Relaxed point defects in La3CuSnS7 (P63)

Each is one defect in a periodic cell, named by the atoms that it adds and removes. Nearby atoms may have rearranged, and its site needn't be the most stable one. Unless it was free, the lattice is the bulk crystal's, which may come from another functional.

Cu in place of one Sn atom (Cu5La12S28Sn3, charge -3), relaxed in r2SCAN:
48
Lattice="10.3346 0 0 5.1673 8.9501 0 0 0 12.2758" pbc="T T T"
S 8.281 0.897 0.195
S 1.826 1.35 0.186
La 9.905 3.32 0.224
S 5.425 6.731 0.198
La 12.823 6.922 0.221
La 8.265 7.648 0.238
Cu 0.015 0.016 0.261
S 12.047 4.619 1.637
S 10.654 8.139 1.643
S 8.303 5.155 1.661
S 5.158 2.975 1.826
Cu 10.336 5.975 2.444
La 2.522 2.07 2.943
La 5.696 5.739 2.947
La 7.288 1.159 2.95
S 10.014 2.2 3.234
S 13.74 7.565 3.237
S 7.24 8.124 3.222
Cu 5.165 8.941 3.312
S 4.861 0.833 4.593
S 7.177 3.79 4.632
S 3.469 4.32 4.604
S 10.338 5.973 4.806
Sn 5.161 2.971 5.646
La 9.923 3.293 5.996
La 12.83 6.948 5.978
La 8.225 7.641 5.991
S 8.274 0.882 6.326
S 1.809 1.357 6.336
S 5.44 6.73 6.33
Cu 0.009 0.011 6.422
S 12.067 4.642 7.695
S 8.317 5.132 7.722
S 10.617 8.143 7.693
S 5.151 2.973 8.004
Sn 10.341 5.978 8.709
La 7.39 1.222 9.195
La 2.525 1.937 9.2
La 5.584 5.797 9.201
S 10.059 2.217 9.479
S 13.684 7.589 9.473
S 7.225 8.066 9.471
Cu 15.486 8.933 9.548
S 4.893 0.819 10.728
S 3.444 4.299 10.736
S 7.18 3.823 10.755
S 10.338 5.973 11.077
Sn 5.169 2.974 11.744

Cu in place of one Sn atom (Cu5La12S28Sn3, charge -2, atomic moments summing to 0.8 μB), loosely relaxed in r2SCAN:
48
Lattice="10.3346 0 0 5.1673 8.9501 0 0 0 12.2758" pbc="T T T"
S 8.293 0.886 0.19
S 1.818 1.355 0.185
La 9.914 3.271 0.169
S 5.463 6.72 0.211
La 12.857 6.935 0.174
La 8.245 7.687 0.189
Cu 0.022 0 0.264
S 12.048 4.639 1.634
S 10.66 8.109 1.633
S 8.364 5.166 1.73
S 5.159 2.987 1.839
Cu 10.366 5.972 2.485
La 7.29 1.162 2.958
La 2.518 2.055 2.956
La 5.67 5.749 2.99
S 10.008 2.203 3.224
S 13.731 7.563 3.234
S 7.235 8.123 3.223
Cu 15.492 8.941 3.304
S 4.852 0.83 4.595
S 7.171 3.784 4.64
S 3.457 4.319 4.608
S 10.282 5.963 4.77
Sn 5.152 2.968 5.652
La 9.898 3.26 6.009
La 12.863 6.954 5.99
La 8.188 7.677 6.014
S 8.265 0.875 6.321
S 1.794 1.365 6.329
S 5.433 6.733 6.322
Cu 10.335 0.011 6.418
S 12.049 4.65 7.668
S 8.316 5.135 7.71
S 10.62 8.128 7.672
S 5.155 2.976 8.01
Sn 10.333 5.977 8.712
La 7.389 1.222 9.198
La 2.533 1.946 9.191
La 5.596 5.793 9.197
S 10.06 2.218 9.465
S 13.695 7.589 9.465
S 7.235 8.074 9.454
Cu 5.16 8.936 9.55
S 4.895 0.817 10.743
S 3.446 4.307 10.739
S 7.193 3.832 10.794
S 10.338 5.97 11.08
Sn 5.166 2.977 11.757

Sn in place of one S atom (Cu4La12S27Sn5, charge -2), loosely relaxed in r2SCAN:
48
Lattice="10.3346 0 0 5.1673 8.9501 0 0 0 12.2758" pbc="T T T"
S 8.255 0.778 0.063
S 5.317 6.682 0.119
La 8.118 7.819 0.201
S 1.784 1.32 0.326
Cu 5.138 8.871 0.296
Sn 7.98 4.705 1.473
S 12.314 4.702 1.611
S 10.716 8.125 1.576
S 5.063 2.944 1.813
Sn 10.312 5.846 2.525
La 7.399 1.343 2.886
La 5.358 5.84 2.982
La 2.554 2.008 3.134
S 10.107 2.256 3.334
S 7.229 8.055 3.253
S 13.677 7.74 3.388
Cu 0.029 0.038 3.462
S 4.981 0.884 4.549
S 7.227 3.971 4.51
S 3.467 4.343 4.672
S 10.477 6.051 4.952
Sn 5.266 3.033 5.572
La 8.264 7.641 6.13
S 1.88 1.358 6.238
La 9.973 3.345 6.187
La 12.931 7.058 6.187
Cu 0.056 0.049 6.389
S 8.342 0.99 6.359
S 5.491 6.763 6.358
S 12.139 4.646 7.63
S 10.659 8.264 7.626
S 8.492 5.247 7.847
S 5.262 3.04 7.937
La 2.606 1.988 8.965
La 7.331 1.211 9.121
Sn 10.593 6.121 9.065
La 5.709 5.791 9.172
S 10.087 2.236 9.302
S 13.735 7.579 9.323
Cu 10.341 0.015 9.43
S 7.245 8.135 9.421
S 4.799 0.757 10.702
S 3.345 4.272 10.655
S 7.059 3.709 10.785
Sn 5.017 2.91 11.728
S 9.53 5.624 11.687
La 10.029 2.964 12.134
La 12.763 6.893 12.092

Sn in place of one S atom (Cu4La12S27Sn5, charge -1, atomic moments summing to 0.6 μB), loosely relaxed in r2SCAN:
48
Lattice="10.3346 0 0 5.1673 8.9501 0 0 0 12.2758" pbc="T T T"
S 8.324 0.773 0.125
La 8.235 7.943 0.065
S 5.485 6.652 0.195
S 1.795 1.359 0.313
Cu 5.205 8.844 0.376
Sn 7.971 4.768 1.42
S 10.753 8.154 1.539
S 12.222 4.68 1.59
S 5.05 2.948 1.844
Sn 10.31 5.924 2.535
La 7.346 1.284 2.964
La 2.524 2.022 3.139
La 5.388 5.829 3.121
S 7.236 8.059 3.239
S 10.042 2.275 3.264
S 13.681 7.691 3.327
Cu 10.345 0.041 3.376
S 4.922 0.865 4.576
S 7.202 3.916 4.558
S 3.433 4.337 4.69
S 10.457 6.058 4.949
Sn 5.222 3.011 5.605
La 8.255 7.674 6.147
S 1.836 1.378 6.214
La 9.932 3.339 6.175
La 12.925 7.026 6.197
Cu 0.038 0.04 6.346
S 8.316 0.959 6.308
S 5.486 6.755 6.326
S 12.11 4.64 7.635
S 10.672 8.245 7.637
S 8.469 5.246 7.829
S 5.251 3.033 7.959
La 2.587 2.026 8.95
La 7.332 1.181 9.1
Sn 10.565 6.104 9.063
La 5.749 5.777 9.17
S 10.07 2.221 9.293
Cu 0.017 0.004 9.431
S 13.76 7.559 9.365
S 7.266 8.154 9.378
S 4.801 0.79 10.678
S 3.364 4.303 10.675
S 7.066 3.658 10.799
S 9.469 5.62 11.649
Sn 5.008 2.921 11.756
La 10.042 2.969 12.094
La 12.913 6.905 12.182

Sn in place of one La atom (Cu4La11S28Sn5, charge +1), loosely relaxed in r2SCAN:
48
Lattice="10.3346 0 0 5.1673 8.9501 0 0 0 12.2758" pbc="T T T"
S 1.532 1.565 0.134
La 8.147 7.79 0.062
S 8.366 1.04 0.229
S 5.486 6.717 0.222
Cu 5.154 8.918 0.327
S 8.522 4.953 1.443
S 10.704 8.099 1.526
S 12.355 4.701 1.62
S 5.194 2.948 1.877
Sn 10.499 5.889 2.509
La 2.533 2.036 3.028
La 7.395 1.273 3.102
La 5.523 5.727 3.05
S 7.281 8.051 3.138
S 13.744 7.634 3.299
S 10.097 2.199 3.413
Cu 5.227 8.93 3.389
S 4.869 0.816 4.606
S 7.177 3.839 4.663
S 3.434 4.304 4.675
S 10.347 5.965 4.874
Sn 5.165 2.959 5.659
La 8.162 7.731 6.047
La 9.895 3.206 6.124
La 12.938 6.959 6.101
S 5.455 6.751 6.312
S 8.248 0.87 6.356
S 1.803 1.353 6.405
Cu 10.331 0.023 6.475
S 12.061 4.633 7.719
S 8.304 5.174 7.699
S 10.602 8.118 7.699
S 5.134 2.973 8.017
Sn 10.33 5.958 8.719
La 7.246 1.168 9.118
La 5.618 5.783 9.13
La 2.535 1.993 9.215
S 9.97 2.214 9.434
S 13.685 7.575 9.432
S 7.212 8.108 9.484
Cu 15.459 8.94 9.579
S 7.178 3.784 10.724
S 4.825 0.803 10.801
S 3.501 4.336 10.76
S 10.285 5.793 11.101
Sn 5.169 2.966 11.806
Sn 9.573 3.201 11.844
La 12.983 6.924 12.233

Sn in place of one La atom (Cu4La11S28Sn5, charge -1), loosely relaxed in r2SCAN:
48
Lattice="10.3346 0 0 5.1673 8.9501 0 0 0 12.2758" pbc="T T T"
La 12.958 6.958 0.005
S 8.245 0.88 0.152
S 1.809 1.349 0.188
S 5.458 6.732 0.198
Cu 10.324 0.028 0.278
S 12.128 4.646 1.589
S 8.293 5.144 1.577
S 10.64 8.111 1.578
S 5.167 2.981 1.859
Sn 10.34 5.91 2.544
La 7.378 1.247 3.002
La 2.53 1.998 2.994
La 5.632 5.763 3.032
S 13.721 7.598 3.279
S 7.24 8.092 3.289
Cu 0.006 -0.001 3.431
S 10.058 2.215 3.374
S 4.882 0.825 4.59
S 3.453 4.313 4.626
S 7.183 3.806 4.669
S 10.339 5.96 4.92
Sn 5.156 2.963 5.651
La 12.951 6.963 6.097
La 8.166 7.739 6.11
La 9.888 3.183 6.159
S 8.264 0.849 6.338
S 5.463 6.73 6.325
Cu 0.019 0.013 6.447
S 1.818 1.37 6.37
S 12.063 4.645 7.709
S 8.326 5.166 7.726
S 10.639 8.145 7.669
S 5.144 2.961 8.008
Sn 10.35 5.999 8.729
La 7.325 1.188 9.193
La 2.522 1.987 9.222
La 5.61 5.753 9.173
S 10.012 2.19 9.343
S 13.697 7.556 9.396
S 7.227 8.082 9.403
Cu 15.478 8.921 9.446
S 7.172 3.814 10.744
S 4.854 0.835 10.769
S 3.446 4.328 10.769
S 10.358 6.04 11.07
Sn 5.174 2.995 11.779
Sn 9.857 3.11 12.09
La 8.158 7.705 12.271

Sn in place of one Cu atom (Cu3La12S28Sn5, charge +3), loosely relaxed in r2SCAN:
48
Lattice="10.3346 0 0 5.1673 8.9501 0 0 0 12.2758" pbc="T T T"
S 8.301 0.869 0.255
S 1.769 1.341 0.267
S 5.449 6.752 0.256
Sn 0.003 0 1.259
S 12.04 4.62 1.513
S 8.318 5.167 1.538
S 10.656 8.126 1.505
S 5.158 2.972 1.865
Sn 10.344 5.977 2.559
La 7.25 1.222 3.109
La 2.598 2.061 3.111
La 5.658 5.665 3.113
S 10.022 2.197 3.204
S 13.728 7.562 3.188
S 7.227 8.11 3.185
Cu 15.488 8.933 3.768
S 4.837 0.812 4.63
S 3.462 4.344 4.641
S 7.201 3.775 4.666
S 10.336 5.972 4.909
Sn 5.161 2.97 5.663
La 9.878 3.205 6.111
La 12.939 6.946 6.105
La 8.174 7.732 6.116
S 8.257 0.848 6.242
S 1.783 1.376 6.246
S 5.47 6.733 6.252
Cu 10.336 0.008 6.399
S 12.073 4.626 7.665
S 8.307 5.136 7.685
S 10.632 8.151 7.657
S 5.153 2.972 8.003
Sn 10.343 5.977 8.622
La 7.338 1.219 9.074
La 2.553 1.975 9.071
La 5.608 5.748 9.078
S 10.041 2.211 9.357
S 13.708 7.579 9.375
S 7.228 8.083 9.36
Cu 15.492 8.938 9.406
S 4.88 0.818 10.746
S 7.18 3.812 10.782
S 3.438 4.301 10.758
S 10.341 5.977 10.988
Sn 5.161 2.972 11.777
La 9.858 3.338 12.126
La 12.851 6.875 12.13
La 8.293 7.688 12.129

Sn in place of one Cu atom (Cu3La12S28Sn5, charge +1), relaxed in r2SCAN:
48
Lattice="10.3346 0 0 5.1673 8.9501 0 0 0 12.2758" pbc="T T T"
S 8.137 0.91 0.095
S 1.914 1.478 0.075
S 5.464 6.57 0.078
Sn 0.013 -0.001 1.129
S 12.026 4.624 1.513
S 8.319 5.179 1.526
S 10.653 8.119 1.506
S 5.162 2.976 1.866
Sn 10.336 5.979 2.576
La 7.303 1.223 3.067
La 2.57 2.011 3.058
La 5.63 5.718 3.072
S 10.038 2.258 3.333
S 13.678 7.557 3.32
S 7.274 8.065 3.327
Cu 15.494 8.941 3.742
S 4.863 0.817 4.613
S 7.184 3.796 4.645
S 3.446 4.314 4.622
S 10.34 5.971 4.928
Sn 5.159 2.97 5.648
La 9.89 3.189 6.122
La 12.949 6.967 6.116
La 8.157 7.728 6.12
S 8.258 0.863 6.314
S 1.797 1.37 6.316
S 5.46 6.713 6.311
Cu 5.173 8.949 6.419
S 12.074 4.63 7.68
S 8.307 5.132 7.7
S 10.627 8.151 7.674
S 5.153 2.971 7.997
Sn 10.34 5.976 8.632
La 7.338 1.217 9.142
La 2.551 1.983 9.141
La 5.611 5.752 9.147
S 10.039 2.217 9.37
S 13.705 7.574 9.37
S 7.238 8.086 9.365
Cu 15.492 8.937 9.384
S 4.878 0.818 10.738
S 7.18 3.799 10.745
S 3.447 4.305 10.735
S 10.335 5.974 11.001
Sn 5.164 2.976 11.782
La 9.845 3.283 12.133
La 12.892 6.882 12.134
La 8.249 7.728 12.134

Sn in place of one Cu atom (Cu3La12S28Sn5, charge +2, atomic moments summing to 0.7 μB), relaxed in r2SCAN:
48
Lattice="10.3346 0 0 5.1673 8.9501 0 0 0 12.2758" pbc="T T T"
S 8.222 0.889 0.168
S 1.834 1.395 0.173
S 5.457 6.67 0.163
Sn 5.172 8.949 1.153
S 12.032 4.619 1.512
S 8.319 5.176 1.534
S 10.659 8.121 1.506
S 5.159 2.975 1.869
Sn 10.342 5.978 2.571
La 7.283 1.224 3.098
La 2.581 2.03 3.098
La 5.64 5.698 3.105
S 10.031 2.242 3.286
S 13.693 7.555 3.272
S 7.259 8.082 3.272
Cu 15.491 8.939 3.712
S 4.854 0.813 4.625
S 3.452 4.327 4.635
S 7.193 3.79 4.658
S 10.338 5.972 4.921
Sn 5.161 2.97 5.654
La 9.884 3.197 6.118
La 12.945 6.958 6.108
La 8.165 7.731 6.117
S 8.258 0.857 6.281
S 1.792 1.374 6.284
S 5.465 6.723 6.282
Cu 0.005 0.004 6.405
S 12.076 4.628 7.672
S 8.305 5.134 7.693
S 10.63 8.152 7.666
S 5.153 2.971 8
Sn 10.342 5.976 8.621
La 7.34 1.22 9.106
La 2.55 1.979 9.103
La 5.608 5.751 9.107
S 10.04 2.211 9.367
S 13.704 7.575 9.372
S 7.232 8.085 9.362
Cu 15.489 8.934 9.379
S 4.88 0.821 10.742
S 3.443 4.301 10.75
S 7.179 3.812 10.768
S 10.34 5.972 10.99
Sn 5.164 2.974 11.783
La 9.846 3.315 12.135
La 12.864 6.872 12.133
La 8.283 7.702 12.133
